Relaxed structures from a DFT study of one Cu atom on free-standing monolayer 1H-WSe2 with two neighbouring Se vacancies in the upper face

They can include metastable forms and reference structures, such as a clean host or a free molecule. Learned potentials proposed many of the starting structures, and made any amorphous part.

A slab (CuSe52W27, net moment 1 μB), relaxed in r2SCAN+rVV10:
80
Lattice="14.8463 8.5715 0 -14.8463 8.5715 0 0 0 17" pbc="T T F"
Se -0.867 1.498 6.629
Se 0.771 15.697 6.831
Se 2.439 1.409 6.934
Se -2.514 4.299 6.909
Se 0.835 4.269 6.925
Se 12.376 7.152 6.875
Se 10.706 10.017 6.921
Se -0.827 12.841 6.947
Se 2.492 12.815 6.918
Se -5.795 4.292 6.988
Se 4.121 4.251 7.032
Se 2.478 7.122 7.007
Se 5.778 7.116 7.04
Se 9.078 7.138 7.009
Se -10.749 7.151 6.958
Se -7.448 7.157 7.024
Se -4.149 7.161 7.009
Se -0.838 7.16 6.974
Se -9.106 10.003 7.046
Se -5.792 10.014 7.049
Se -2.489 10.01 7.016
Se 0.817 9.989 6.998
Se 4.132 9.969 7.009
Se 7.422 9.983 7.006
Se 5.776 12.845 6.996
Se -4.109 12.872 7.032
Se -7.426 12.848 7.052
W 14.017 8.313 8.376
W -2.371 2.333 8.477
W 0.647 2.288 8.483
W 0.87 13.815 8.54
W -4.13 5.224 8.64
W -0.839 5.204 8.582
W -12.504 8.027 8.561
W 10.797 8.123 8.6
W 2.476 10.953 8.648
W 9.09 10.956 8.643
W 4.088 13.809 8.622
W -2.403 13.877 8.631
W 4.041 2.341 8.683
W -7.434 5.237 8.668
W 2.45 5.199 8.658
W 5.76 5.215 8.709
W 9.09 5.252 8.695
W -9.128 8.084 8.681
W -5.791 8.095 8.696
W -2.479 8.093 8.667
W 0.816 8.076 8.658
W 4.116 8.075 8.687
W 7.443 8.092 8.687
W -7.448 10.947 8.718
W 5.775 10.94 8.67
W -4.118 10.967 8.698
W -0.821 10.968 8.658
Se 2.191 1.315 10.243
Se 0.735 4.144 10.231
Se -2.427 4.176 10.228
Se 12.611 7.319 10.24
Se 10.867 10.019 10.235
Cu 0.534 15.76 10.199
Se -5.765 4.277 10.32
Se -10.864 7.131 10.284
Se -7.463 7.135 10.345
Se -4.118 7.115 10.332
Se -0.832 7.084 10.298
Se 2.445 7.103 10.333
Se 9.16 7.185 10.321
Se -2.455 10.006 10.34
Se 0.824 9.995 10.316
Se 4.114 10 10.333
Se 7.454 10.008 10.333
Se -4.053 12.916 10.328
Se -0.753 12.945 10.285
Se 2.449 12.896 10.287
Se 5.74 12.866 10.312
Se 4.066 4.243 10.351
Se 7.432 4.292 10.371
Se 5.779 7.138 10.356
Se -9.148 9.978 10.358
Se -5.775 10.002 10.367

A slab (CuSe52W27, net moment 1 μB), relaxed in r2SCAN+rVV10:
80
Lattice="14.8463 8.5715 0 -14.8463 8.5715 0 0 0 17" pbc="T T F"
Cu -12.331 8.107 6.159
Se -0.904 1.455 7.113
Se 0.691 15.603 7.084
Se 2.424 1.523 7.33
Se -10.628 7.095 7.344
Se -2.515 4.316 7.383
Se 0.812 4.31 7.375
Se 12.389 7.177 7.352
Se 10.711 10.025 7.406
Se -0.821 12.821 7.4
Se 2.482 12.792 7.353
Se 5.811 12.812 7.439
Se -5.779 4.29 7.465
Se 4.133 4.272 7.5
Se 7.432 4.294 7.528
Se 2.484 7.125 7.485
Se 5.789 7.122 7.522
Se 9.093 7.147 7.492
Se -7.404 7.16 7.477
Se -4.135 7.168 7.486
Se -0.837 7.176 7.453
Se -9.086 10.024 7.483
Se -5.777 10.025 7.52
Se -2.486 10.014 7.488
Se 0.821 9.979 7.461
Se 4.142 9.961 7.48
Se 7.438 9.975 7.487
Se -4.107 12.879 7.489
W 14.188 8.223 8.801
W 0.593 2.317 8.917
W -12.563 7.958 8.881
W 0.886 13.895 8.932
W -2.362 2.371 8.954
W 4.099 13.783 9.028
W -7.432 5.241 9.126
W -4.123 5.236 9.119
W -0.841 5.222 9.058
W 2.442 5.192 9.122
W -9.103 8.106 9.105
W -2.474 8.106 9.147
W 0.823 8.084 9.134
W 10.811 8.144 9.08
W -10.796 10.9 9.116
W 5.785 10.94 9.139
W -0.805 10.965 9.121
W 2.472 10.953 9.103
W 9.097 10.96 9.125
W -2.385 13.877 9.071
W 5.764 5.22 9.187
W 9.11 5.259 9.172
W -5.778 8.103 9.165
W 4.124 8.076 9.166
W 7.454 8.091 9.172
W -7.446 10.953 9.178
W -4.106 10.984 9.168
Se -10.916 7.143 10.637
Se 12.7 7.341 10.627
Se -12.734 9.782 10.603
Se 0.729 4.13 10.698
Se -2.42 4.197 10.717
Se 10.884 10.034 10.717
Se 2.429 12.948 10.699
Se -0.706 12.988 10.702
Se 4.056 4.214 10.807
Se -5.769 4.289 10.792
Se -7.474 7.146 10.797
Se -4.114 7.127 10.812
Se -0.825 7.097 10.778
Se 2.45 7.095 10.805
Se 5.783 7.137 10.84
Se 9.183 7.189 10.801
Se -9.162 9.971 10.805
Se -5.771 10.016 10.833
Se -2.445 10.027 10.814
Se 0.835 10.009 10.789
Se 4.111 10.015 10.802
Se 7.458 10.012 10.814
Se -7.406 12.863 10.841
Se -4.02 12.935 10.795
Se 5.728 12.879 10.762

A slab (CuSe52W27, net moment 1 μB), relaxed in r2SCAN+rVV10:
80
Lattice="14.8463 8.5715 0 -14.8463 8.5715 0 0 0 17" pbc="T T F"
Cu 0.913 0.53 6.006
Se -0.87 1.417 7.297
Se 0.792 15.684 7.296
Se 2.515 1.454 7.478
Se 0.828 4.285 7.535
Se -10.723 7.149 7.535
Se 12.372 7.145 7.472
Se -5.789 4.288 7.631
Se -2.507 4.275 7.57
Se 4.141 4.288 7.643
Se 2.479 7.136 7.641
Se 9.08 7.148 7.644
Se -7.429 7.154 7.641
Se -4.137 7.152 7.646
Se -0.836 7.153 7.616
Se -9.064 10.017 7.643
Se -2.482 10.005 7.649
Se 0.818 9.989 7.631
Se 4.123 9.987 7.647
Se 7.422 9.994 7.649
Se 10.711 10.02 7.572
Se -0.815 12.841 7.572
Se 2.447 12.838 7.57
Se 5.775 12.845 7.616
Se -4.118 12.864 7.643
Se 7.429 4.292 7.673
Se 5.78 7.139 7.673
Se -5.776 10.011 7.673
W 14.071 8.124 8.992
W -2.378 2.298 9.144
W 0.735 2.263 9.058
W -12.521 8.08 9.058
W 0.799 13.938 9.144
W -0.834 5.194 9.221
W 10.811 8.121 9.234
W 4.079 13.826 9.221
W -2.41 13.876 9.234
W 4.081 2.358 9.278
W -7.441 5.241 9.296
W -4.126 5.221 9.283
W 2.454 5.198 9.272
W 5.769 5.231 9.333
W 9.098 5.255 9.319
W -9.12 8.101 9.272
W -5.784 8.094 9.323
W -2.474 8.091 9.306
W 0.817 8.082 9.296
W 4.116 8.09 9.323
W 7.444 8.101 9.323
W -7.434 10.956 9.333
W -4.11 10.971 9.323
W -0.816 10.972 9.289
W 2.457 10.963 9.283
W 5.769 10.958 9.306
W 9.093 10.954 9.289
Se 2.219 1.283 10.83
Se 0.756 4.099 10.831
Se -10.92 7.18 10.83
Se 12.636 7.297 10.844
Se -2.423 4.164 10.871
Se -0.826 7.078 10.936
Se 10.866 10.002 10.892
Se 5.715 12.892 10.936
Se -0.754 12.984 10.892
Se 2.392 12.966 10.871
Se 4.074 4.24 10.964
Se -5.772 4.282 10.957
Se 7.438 4.296 10.994
Se -7.478 7.146 10.961
Se -4.117 7.117 10.97
Se 2.448 7.097 10.961
Se 5.779 7.147 10.99
Se 9.167 7.184 10.95
Se -9.139 9.982 10.964
Se -5.769 10.006 10.99
Se -2.451 10.014 10.973
Se 0.821 10.006 10.957
Se 4.103 10.022 10.97
Se 7.445 10.016 10.973
Se -4.044 12.921 10.95

A slab (CuSe52W27, net moment 1 μB), relaxed in r2SCAN+rVV10:
80
Lattice="14.8463 8.5715 0 -14.8463 8.5715 0 0 0 17" pbc="T T F"
Se 0.871 15.649 6.629
Se -0.862 1.397 6.831
Se 2.446 1.413 6.935
Se -2.495 4.331 6.915
Se -10.723 7.165 6.924
Se 10.713 10.012 6.944
Se -0.81 12.842 6.923
Se 2.474 12.823 6.91
Se -2.455 15.72 6.876
Se -5.78 4.292 6.995
Se 0.825 4.263 6.961
Se 4.115 4.261 7.047
Se 2.481 7.12 7.024
Se 5.782 7.125 7.048
Se -7.433 7.164 7.006
Se -4.14 7.173 7.007
Se -0.827 7.157 6.997
Se 9.1 7.154 7.031
Se -9.097 10.022 7.032
Se -5.788 10.025 7.039
Se -2.482 10.015 7.006
Se 0.827 9.984 6.989
Se 4.133 9.974 7.009
Se 7.431 9.987 7.014
Se 5.788 12.843 6.973
Se -4.118 12.871 7.009
Se 7.42 4.294 7.051
W -0.628 16.563 8.377
W -2.444 2.426 8.538
W -12.533 7.991 8.484
W 0.844 13.93 8.478
W 0.706 2.3 8.563
W -4.117 5.247 8.646
W -0.838 5.213 8.622
W 10.823 8.131 8.63
W -0.806 10.972 8.644
W 2.466 10.96 8.64
W 4.096 13.82 8.582
W -2.405 13.868 8.6
W -7.437 5.247 8.655
W 2.444 5.202 8.682
W 5.763 5.224 8.718
W 9.101 5.253 8.694
W -9.111 8.1 8.658
W -5.788 8.106 8.686
W -2.477 8.11 8.67
W 0.825 8.092 8.669
W 4.122 8.085 8.696
W 7.446 8.099 8.697
W -10.793 10.906 8.684
W -7.443 10.959 8.709
W -4.11 10.978 8.686
W 5.776 10.955 8.666
W 9.095 10.954 8.655
Cu -0.935 1.163 10.202
Se -10.881 7.141 10.23
Se -12.605 9.813 10.244
Se -0.729 12.98 10.235
Se 2.412 12.959 10.228
Se -2.194 15.841 10.239
Se 0.75 4.172 10.285
Se -5.771 4.294 10.313
Se -2.449 4.251 10.286
Se -7.464 7.144 10.332
Se -4.123 7.141 10.332
Se -0.828 7.116 10.313
Se 2.454 7.118 10.346
Se 9.167 7.182 10.327
Se -2.446 10.029 10.333
Se 0.829 10.018 10.321
Se 4.111 10.025 10.331
Se 7.446 10.019 10.339
Se 10.839 10.027 10.284
Se -4.037 12.919 10.32
Se 5.728 12.886 10.296
Se 4.074 4.237 10.359
Se 7.44 4.296 10.371
Se 5.782 7.147 10.367
Se -9.131 9.977 10.351
Se -5.768 10.014 10.355

A slab (CuSe52W27, net moment 1 μB), relaxed in r2SCAN+rVV10:
80
Lattice="14.8463 8.5715 0 -14.8463 8.5715 0 0 0 17" pbc="T T F"
Cu 13.994 8.081 6.105
Se -0.882 1.571 7.144
Se 0.918 15.596 7.145
Se 2.46 1.42 7.406
Se -2.524 4.34 7.421
Se 0.846 4.296 7.44
Se 12.326 7.118 7.374
Se -10.704 7.156 7.439
Se 10.69 10.032 7.427
Se -0.813 12.815 7.428
Se 2.495 12.789 7.422
Se -5.794 4.301 7.511
Se 2.487 7.127 7.539
Se 9.069 7.146 7.53
Se -7.431 7.162 7.538
Se -4.148 7.172 7.534
Se -0.832 7.167 7.5
Se -2.491 10.005 7.532
Se 0.827 9.976 7.511
Se 4.136 9.965 7.535
Se 7.418 9.984 7.533
Se 5.79 12.839 7.5
Se -4.123 12.854 7.53
Se 4.126 4.259 7.559
Se 7.421 4.286 7.581
Se 5.777 7.118 7.574
Se -9.096 10.016 7.559
Se -5.793 10.017 7.573
W 14.227 8.217 8.814
W 0.661 2.279 8.974
W -2.399 2.38 8.981
W -12.541 8.004 8.975
W 0.862 13.878 8.982
W -0.837 5.21 9.102
W 10.797 8.157 9.103
W -2.384 13.846 9.103
W 4.093 13.814 9.102
W 4.033 2.329 9.187
W -7.437 5.243 9.184
W -4.129 5.238 9.164
W 2.452 5.202 9.183
W 5.762 5.218 9.242
W 9.106 5.258 9.213
W -9.115 8.095 9.182
W -5.789 8.101 9.221
W -2.476 8.098 9.192
W 0.822 8.081 9.185
W 4.121 8.08 9.222
W 7.445 8.095 9.215
W 2.471 10.949 9.164
W -7.447 10.953 9.241
W -4.114 10.973 9.214
W -0.808 10.965 9.16
W 5.774 10.95 9.192
W 9.091 10.961 9.16
Se 12.718 7.344 10.618
Se 2.14 1.235 10.716
Se 0.737 4.122 10.74
Se -10.907 7.149 10.74
Se -2.424 4.19 10.755
Se -5.768 4.283 10.839
Se -0.827 7.086 10.822
Se 9.187 7.195 10.835
Se 0.824 10.007 10.839
Se 10.878 10.031 10.751
Se -4.022 12.931 10.835
Se 2.416 12.95 10.755
Se 5.723 12.884 10.822
Se -0.72 12.977 10.751
Se 4.059 4.223 10.871
Se 7.444 4.298 10.895
Se -7.471 7.14 10.863
Se -4.116 7.124 10.859
Se 2.447 7.103 10.864
Se 5.785 7.14 10.891
Se -9.159 9.976 10.871
Se -5.77 10.012 10.89
Se -2.444 10.021 10.856
Se 4.111 10.017 10.86
Se 7.455 10.017 10.856

A slab (CuSe52W27, net moment 1 μB), relaxed in r2SCAN+rVV10:
80
Lattice="14.8463 8.5715 0 -14.8463 8.5715 0 0 0 17" pbc="T T F"
Se 1.258 15.261 6.392
Se -1.047 1.687 6.735
Se -10.504 7.068 6.942
Se -12.357 9.963 6.934
Se 0.812 4.366 7.033
Se 2.612 12.649 7.009
Se -2.562 4.42 7.072
Se 10.591 9.995 7.11
Se 5.878 12.77 7.108
Se -0.825 12.889 7.132
Se -5.768 4.307 7.17
Se 4.113 4.255 7.184
Se 7.434 4.291 7.249
Se 2.473 7.134 7.192
Se 5.775 7.097 7.232
Se 9.079 7.131 7.217
Se -7.359 7.163 7.172
Se -4.13 7.221 7.198
Se -0.844 7.191 7.177
Se 4.149 9.912 7.187
Se 7.411 9.949 7.199
Se -9.071 10.016 7.171
Se -5.764 10.05 7.237
Se -2.481 10.048 7.217
Se 0.807 9.986 7.182
Se -4.094 12.918 7.232
Se 12.537 7.303 7.326
Cu -14.415 8.561 7.283
W -12.319 7.77 8.428
W 0.648 2.331 8.515
W 1.067 13.837 8.514
W -2.556 2.421 8.656
W 4.187 13.758 8.674
W -7.413 5.239 8.821
W -0.851 5.216 8.758
W 2.429 5.189 8.807
W -4.145 5.295 8.832
W -9.079 8.072 8.781
W -10.827 10.862 8.77
W 2.496 10.909 8.818
W 5.778 10.918 8.843
W -0.8 11 8.841
W 9.048 10.97 8.841
W 5.742 5.196 8.891
W 9.099 5.263 8.911
W -5.767 8.128 8.882
W -2.477 8.133 8.874
W 0.821 8.09 8.854
W 4.116 8.051 8.884
W 7.425 8.07 8.893
W 10.712 8.142 8.865
W -7.45 10.946 8.887
W -4.103 11.007 8.901
W -2.429 13.898 8.864
W 13.646 8.897 9.048
Se -12.72 9.645 10.174
Se -10.844 7.077 10.329
Se 0.734 4.073 10.359
Se -2.462 4.231 10.422
Se 2.509 12.941 10.363
Se -0.6 13.073 10.357
Se 4.021 4.165 10.484
Se -5.777 4.314 10.506
Se -7.465 7.147 10.496
Se -0.826 7.09 10.488
Se 2.436 7.07 10.516
Se -4.118 7.166 10.542
Se -9.194 9.952 10.476
Se 0.83 10.02 10.51
Se 4.117 9.987 10.522
Se 7.419 10.005 10.531
Se -2.43 10.057 10.541
Se 10.766 10.06 10.472
Se 5.755 12.865 10.453
Se 5.755 7.102 10.558
Se 9.098 7.171 10.564
Se 12.516 7.318 10.608
Se -5.78 10.028 10.555
Se -7.437 12.845 10.557
Se -4.048 12.925 10.561

A slab (CuSe52W27, net moment 1 μB), relaxed in r2SCAN+rVV10:
80
Lattice="14.8463 8.5715 0 -14.8463 8.5715 0 0 0 17" pbc="T T F"
Cu 0.87 0.512 6.035
Se -0.936 1.453 7.224
Se 0.781 15.621 7.224
Se 2.452 1.427 7.503
Se -2.535 4.332 7.496
Se 0.817 4.284 7.5
Se -10.738 7.154 7.5
Se 12.396 7.168 7.465
Se 10.687 10.031 7.524
Se -0.826 12.826 7.523
Se 2.475 12.797 7.495
Se -5.805 4.3 7.583
Se 4.122 4.272 7.625
Se 2.473 7.125 7.606
Se 5.778 7.126 7.642
Se -7.449 7.167 7.607
Se -4.161 7.177 7.602
Se -0.847 7.173 7.568
Se 9.086 7.153 7.609
Se -9.095 10.021 7.625
Se -5.796 10.028 7.642
Se -2.5 10.015 7.605
Se 0.812 9.982 7.583
Se 4.126 9.967 7.602
Se 7.415 9.987 7.605
Se 5.779 12.839 7.568
Se -4.118 12.879 7.609
Se 7.42 4.294 7.653
W 14.186 8.201 8.921
W 0.595 2.302 9.05
W -12.567 7.954 9.05
W -2.394 2.394 9.074
W 0.866 13.887 9.072
W -4.142 5.243 9.233
W -0.851 5.215 9.17
W 2.433 5.192 9.246
W -9.142 8.099 9.246
W 10.81 8.147 9.191
W -0.82 10.965 9.241
W 2.46 10.95 9.232
W 9.077 10.967 9.241
W 4.081 13.814 9.17
W -2.395 13.876 9.191
W 4.053 2.351 9.26
W -7.451 5.247 9.253
W 5.753 5.226 9.309
W 9.1 5.264 9.29
W -5.802 8.109 9.287
W -2.49 8.105 9.261
W 0.809 8.083 9.252
W 4.112 8.081 9.287
W 7.443 8.1 9.287
W -7.453 10.957 9.309
W -4.119 10.983 9.287
W 5.765 10.95 9.261
Se 12.695 7.34 10.746
Se 2.126 1.24 10.754
Se 0.714 4.125 10.815
Se -2.439 4.205 10.832
Se -10.927 7.144 10.814
Se 10.869 10.04 10.83
Se 2.413 12.944 10.832
Se -0.726 12.98 10.83
Se 4.05 4.233 10.942
Se -5.782 4.293 10.912
Se -7.49 7.148 10.926
Se -4.132 7.131 10.927
Se -0.841 7.093 10.89
Se 2.436 7.099 10.925
Se 9.178 7.199 10.914
Se -9.165 9.979 10.942
Se -2.458 10.023 10.931
Se 0.817 10.005 10.911
Se 4.1 10.015 10.927
Se 7.442 10.019 10.931
Se -4.032 12.936 10.914
Se 5.712 12.885 10.89
Se 7.433 4.302 10.965
Se 5.776 7.146 10.958
Se -5.779 10.017 10.958
